Relaxed crystal structures

CaHgPb (P63/mmc), relaxed in r2SCAN:
{"group": "P6_3/mmc", "cell": {"a": 4.974, "c": 7.976}, "sites": [["Ca", "2a", 0, 0, 0], ["Hg", "2c", "1/3", "2/3", 0.25], ["Pb", "2d", "1/3", "2/3", 0.75]]}

KHgTl (P63/mmc), relaxed in r2SCAN:
{"group": "P6_3/mmc", "cell": {"a": 5.313, "c": 7.933}, "sites": [["K", "2a", 0, 0, 0], ["Hg", "2c", "1/3", "2/3", 0.25], ["Tl", "2d", "1/3", "2/3", 0.75]]}

NaHgBi (P63/mmc), relaxed in r2SCAN:
{"group": "P6_3/mmc", "cell": {"a": 4.933, "c": 9.019}, "sites": [["Na", "2a", 0, 0, 0], ["Hg", "2c", "1/3", "2/3", 0.25], ["Bi", "2d", "1/3", "2/3", 0.75]]}
